Relaxed structures: P-3m1 La2O2Se(0001) on Fm-3m HfO2(111)

3 cells of La2O2Se(0001) on 4 of HfO2(111), with [01-10] along [10-1]; the film is strained by +1.0% and +1.0% in the plane and −0.7% along its normal. The learned potential PET-MAD placed the film on the substrate, for up to three pairs of terminations. DFT then relaxed up to 6 Å on each side of the interface, with the rest of the substrate held and the rest of the film rigid, and the same atoms of each slab alone.

The interface (28 Hf, 18 La, 74 O and 9 Se atoms), relaxed in r2SCAN+rVV10:
129
Lattice="7.1247 0 0 -3.5624 6.1702 0 0 0 53.76" pbc="T T F"
O 0.002 2.056 6.779
O 3.564 2.056 6.779
O -1.779 5.141 6.779
O 1.783 5.141 6.779
Hf 1.778 3.079 7.577
Hf 5.341 3.079 7.577
Hf -0.003 6.164 7.577
Hf 3.559 6.164 7.577
O 1.782 1.027 8.31
O 5.344 1.027 8.31
O 0.001 4.112 8.31
O 3.563 4.112 8.31
O 1.781 3.083 9.711
O 5.344 3.083 9.711
O 0 6.168 9.711
O 3.562 6.168 9.711
Hf 1.775 1.026 10.453
Hf 5.337 1.026 10.453
Hf -0.006 4.111 10.453
Hf 3.556 4.111 10.453
O 0 2.055 11.181
O 3.562 2.055 11.181
O -1.782 5.14 11.181
O 1.781 5.14 11.181
O 1.781 1.028 12.649
O 5.343 1.028 12.649
O 0 4.114 12.649
O 3.562 4.114 12.649
Hf 0 2.057 13.376
Hf 3.562 2.057 13.376
Hf -1.781 5.142 13.376
Hf 1.781 5.142 13.376
O 0 0 14.103
O 3.562 0 14.103
O -1.781 3.085 14.103
O 1.781 3.085 14.103
O 0 2.057 15.557
O 3.562 2.057 15.557
O -1.781 5.142 15.557
O 1.781 5.142 15.557
Hf 0 0 16.284
Hf 3.562 0 16.284
Hf -1.781 3.085 16.284
Hf 1.781 3.085 16.284
O 1.781 1.028 17.012
O 5.343 1.028 17.012
O 0 4.114 17.012
O 3.562 4.114 17.012
O 0 0 18.466
O 3.562 0 18.466
O -1.781 3.085 18.466
O 1.781 3.085 18.466
Hf 1.781 1.028 19.193
Hf 5.343 1.028 19.193
Hf 0 4.114 19.193
Hf 3.562 4.114 19.193
O 0 2.057 19.92
O 3.562 2.057 19.92
O -1.781 5.142 19.92
O 1.781 5.142 19.92
O 1.836 1.285 21.321
O 0.038 4.107 21.301
O 5.34 0.909 21.432
O 3.397 4.046 21.592
Hf 0.024 2.031 22.04
Hf 3.656 1.943 22.112
Hf -1.847 4.987 22.221
Hf 1.655 5.06 22.161
O -1.697 3.004 22.753
O -0.206 6.073 22.797
O 0.349 0.202 22.969
O 1.222 3.23 23.305
O 1.837 5.822 24.104
O 3.487 2.071 24.157
O -1.861 4.822 24.445
Hf -0.014 6.095 24.911
Hf 3.588 6.022 25.153
O -0.463 1.975 25.28
Hf 1.462 2.872 25.347
Hf 4.89 2.976 25.352
O 1.808 0.83 25.562
O 3.072 4.068 25.734
O 0.389 4.521 26.073
O 4.294 1.17 26.489
O 7.095 0.032 27.223
O -1.998 3.78 27.279
O 1.561 2.416 27.519
La 2.44 0.192 27.917
La -0.725 2.088 28.166
La 2.885 4.18 28.212
Se 3.954 2.067 30.139
Se 0.36 4.304 30.102
Se 0.428 0.096 30.294
La 5.146 0.093 32.231
La 1.593 2.164 32.233
La -1.961 4.208 32.231
O 2.782 0.099 32.854
O -0.781 2.155 32.854
O 2.782 4.212 32.854
O 5.154 0.102 34.612
O 1.592 2.158 34.612
O -1.97 4.215 34.612
La 2.781 0.101 35.236
La -0.782 2.158 35.236
La 2.781 4.215 35.236
Se 0.406 0.099 37.284
Se 3.969 2.156 37.284
Se 0.406 4.213 37.284
La 5.156 0.099 39.332
La 1.594 2.155 39.332
La -1.969 4.212 39.332
O 2.782 0.099 39.955
O -0.781 2.155 39.955
O 2.782 4.212 39.955
O 5.154 0.102 41.714
O 1.592 2.158 41.714
O -1.97 4.215 41.714
La 2.781 0.101 42.337
La -0.782 2.158 42.337
La 2.781 4.215 42.337
Se 0.407 0.1 44.398
Se 3.969 2.157 44.398
Se 0.407 4.214 44.398
La 5.154 0.096 46.464
La 1.592 2.152 46.464
La -1.97 4.209 46.464
O 2.781 0.095 46.997
O -0.781 2.152 46.997
O 2.781 4.209 46.997

The strained slab of P-3m1 La2O2Se(0001) alone (18 La, 18 O and 9 Se atoms), relaxed in r2SCAN+rVV10:
45
Lattice="7.1247 0 0 -3.5624 6.1702 0 0 0 33.6" pbc="T T F"
O 5.173 0.11 7.109
O 1.611 2.167 7.109
O -1.951 4.224 7.11
La 2.799 0.114 7.652
La -0.763 2.171 7.652
La 2.799 4.228 7.652
Se 0.424 0.112 9.697
Se 3.986 2.168 9.697
Se 0.424 4.225 9.697
La 5.174 0.111 11.741
La 1.612 2.168 11.741
La -1.95 4.225 11.741
O 2.801 0.11 12.367
O -0.762 2.167 12.367
O 2.801 4.223 12.367
O 5.173 0.113 14.126
O 1.611 2.17 14.126
O -1.952 4.226 14.126
La 2.8 0.112 14.749
La -0.763 2.169 14.749
La 2.8 4.226 14.749
Se 0.425 0.11 16.797
Se 3.987 2.167 16.797
Se 0.425 4.224 16.797
La 5.175 0.11 18.845
La 1.613 2.167 18.845
La -1.95 4.223 18.845
O 2.801 0.11 19.468
O -0.762 2.167 19.468
O 2.801 4.223 19.468
O 5.173 0.113 21.227
O 1.611 2.17 21.227
O -1.952 4.226 21.227
La 2.8 0.112 21.85
La -0.763 2.169 21.85
La 2.8 4.226 21.85
Se 0.426 0.112 23.912
Se 3.988 2.168 23.912
Se 0.426 4.225 23.912
La 5.173 0.107 25.978
La 1.611 2.163 25.978
La -1.952 4.22 25.978
O 2.8 0.106 26.51
O -0.762 2.163 26.51
O 2.8 4.22 26.51
